Relaxed structures: Pnnm OsP2(101) on C2/m Ga2O3(100)

1 cell of OsP2(101) on 2 of Ga2O3(100), with [10-1] along [001]; the film is strained by +3.1% and −1.1% in the plane and +0.2% along its normal. The learned potential PET-MAD placed the film on the substrate, for up to three pairs of terminations. DFT then relaxed up to 6 Å on each side of the interface, with the rest of the substrate held and the rest of the film rigid, and the same atoms of each slab alone.

The interface (32 Ga, 48 O, 18 Os and 36 P atoms), relaxed in r2SCAN+rVV10:
134
Lattice="0 5.807 0 -6.0793 0 0 0 0 60.48" pbc="T T F"
O -4.562 1.219 7.819
O -1.522 1.219 7.819
O -4.56 4.522 7.838
O -1.52 4.522 7.838
Ga -3.042 5.777 8.096
Ga -0.002 5.777 8.096
Ga -4.56 2.866 8.697
Ga -1.52 2.866 8.697
O -3.04 2.854 9.759
O 0 2.854 9.759
O -3.04 5.8 9.987
O 0 5.8 9.987
Ga -4.559 5.769 11.002
Ga -1.52 5.769 11.002
Ga -3.042 2.958 11.708
Ga -0.002 2.958 11.708
O -4.561 4.153 11.843
O -1.522 4.153 11.843
O -4.561 1.573 11.912
O -1.521 1.573 11.912
O -3.04 2.749 13.731
O 0 2.749 13.731
O -3.04 0.141 13.819
O 0 0.141 13.819
Ga -4.559 1.353 13.899
Ga -1.52 1.353 13.899
Ga -3.04 4.341 14.707
Ga 0 4.341 14.707
O -4.559 4.299 15.746
O -1.52 4.299 15.746
O -4.559 1.485 15.829
O -1.52 1.485 15.829
Ga -3.04 1.442 16.868
Ga 0 1.442 16.868
Ga -4.559 4.431 17.676
Ga -1.52 4.431 17.676
O -3.04 3.035 17.844
O 0 3.035 17.844
O -3.04 5.643 17.756
O 0 5.643 17.756
O -4.559 4.206 19.673
O -1.52 4.206 19.673
O -4.559 1.599 19.761
O -1.52 1.599 19.761
Ga -3.04 2.811 19.841
Ga 0 2.811 19.841
Ga -4.559 5.799 20.648
Ga -1.52 5.799 20.648
O -3.04 5.756 21.687
O 0 5.756 21.687
O -3.04 2.943 21.771
O 0 2.943 21.771
Ga -4.559 2.9 22.81
Ga -1.52 2.9 22.81
Ga -3.04 0.081 23.617
Ga 0 0.081 23.617
O -4.559 1.293 23.697
O -1.52 1.293 23.697
O -4.559 4.492 23.785
O -1.52 4.492 23.785
O -6.06 5.663 25.59
O -3.051 5.679 25.62
O -6.069 3.063 25.709
O -3.04 3.063 25.733
Ga -4.555 4.277 25.784
Ga -1.516 4.271 25.767
Ga -6.052 1.44 26.554
Ga -3.043 1.46 26.622
O -1.479 1.362 27.584
O -4.58 1.4 27.662
O -4.58 4.41 27.73
O -1.5 4.473 27.667
Ga -0.03 4.311 28.727
Ga -3.019 4.469 28.721
O -2.926 2.787 29.373
Ga -1.553 1.477 29.493
Ga -4.46 1.641 29.594
O -2.995 0.206 29.75
O -0.127 2.711 29.665
O -0.02 5.766 29.925
P -5.816 5.276 31.678
P -4.335 2.308 31.862
Os -0.443 3.056 32.122
Os -3.61 0.12 32.183
P -1.323 0.867 32.447
P -2.731 3.776 32.365
P -4.364 0.816 34.209
P -5.839 3.731 34.198
Os -0.555 1.508 34.601
Os -3.552 4.406 34.608
P -2.797 2.213 35.016
P -1.322 5.114 35.034
P -5.83 2.241 36.734
P -4.342 5.157 36.727
Os -0.527 0.045 37.145
Os -3.565 2.948 37.145
P -2.793 0.741 37.563
P -1.3 3.658 37.555
P -5.83 0.794 39.28
P -4.342 3.71 39.273
Os -3.565 1.501 39.691
Os -0.527 4.404 39.691
P -1.3 2.211 40.101
P -2.793 5.101 40.109
P -4.342 2.263 41.819
P -5.83 5.154 41.826
Os -3.565 0.054 42.237
Os -0.527 2.957 42.237
P -1.3 0.764 42.647
P -2.793 3.654 42.655
P -4.342 0.816 44.365
P -5.83 3.707 44.371
Os -0.527 1.51 44.783
Os -3.565 4.414 44.783
P -2.793 2.207 45.201
P -1.3 5.124 45.193
P -5.83 2.26 46.917
P -4.342 5.176 46.911
Os -0.527 0.063 47.329
Os -3.565 2.967 47.329
P -2.793 0.76 47.747
P -1.3 3.677 47.739
P -5.82 0.778 49.446
P -4.353 3.683 49.44
Os -3.576 1.49 49.846
Os -0.518 4.393 49.845
P -1.307 2.177 50.248
P -2.788 5.08 50.251
P -4.356 2.097 52.179
P -5.82 5 52.179
Os -0.617 2.8 52.287
Os -3.479 5.705 52.289
P -1.343 0.662 52.693
P -2.756 3.566 52.688

The strained slab of Pnnm OsP2(101) alone (18 Os and 36 P atoms), relaxed in r2SCAN+rVV10:
54
Lattice="0 5.807 0 -6.0793 0 0 0 0 34.56" pbc="T T F"
P -4.349 2.402 6.807
P -5.765 5.307 6.81
Os -3.629 0.259 7.206
Os -0.404 3.164 7.206
P -1.299 0.975 7.376
P -2.736 3.876 7.377
P -4.338 0.863 9.264
P -5.777 3.765 9.266
Os -0.515 1.544 9.658
Os -3.52 4.448 9.658
P -2.758 2.258 10.06
P -1.277 5.162 10.058
P -5.801 2.281 11.777
P -4.312 5.197 11.77
Os -0.498 0.084 12.189
Os -3.536 2.988 12.188
P -2.764 0.781 12.606
P -1.27 3.698 12.598
P -5.801 0.834 14.323
P -4.312 3.749 14.316
Os -3.536 1.541 14.734
Os -0.498 4.444 14.734
P -1.27 2.251 15.144
P -2.764 5.14 15.152
P -4.312 2.302 16.862
P -5.801 5.194 16.869
Os -3.536 0.094 17.28
Os -0.498 2.997 17.28
P -1.27 0.804 17.69
P -2.764 3.693 17.698
P -4.312 0.855 19.408
P -5.801 3.747 19.415
Os -0.498 1.55 19.826
Os -3.536 4.454 19.826
P -2.764 2.246 20.244
P -1.27 5.164 20.236
P -5.801 2.3 21.961
P -4.312 5.215 21.954
Os -0.498 0.103 22.372
Os -3.536 3.007 22.372
P -2.764 0.799 22.79
P -1.27 3.717 22.782
P -5.791 0.818 24.489
P -4.324 3.723 24.483
Os -3.547 1.53 24.889
Os -0.489 4.433 24.888
P -1.278 2.216 25.291
P -2.759 5.12 25.294
P -4.326 2.137 27.222
P -5.791 5.039 27.222
Os -0.588 2.84 27.33
Os -3.45 5.745 27.332
P -1.313 0.702 27.736
P -2.726 3.606 27.732
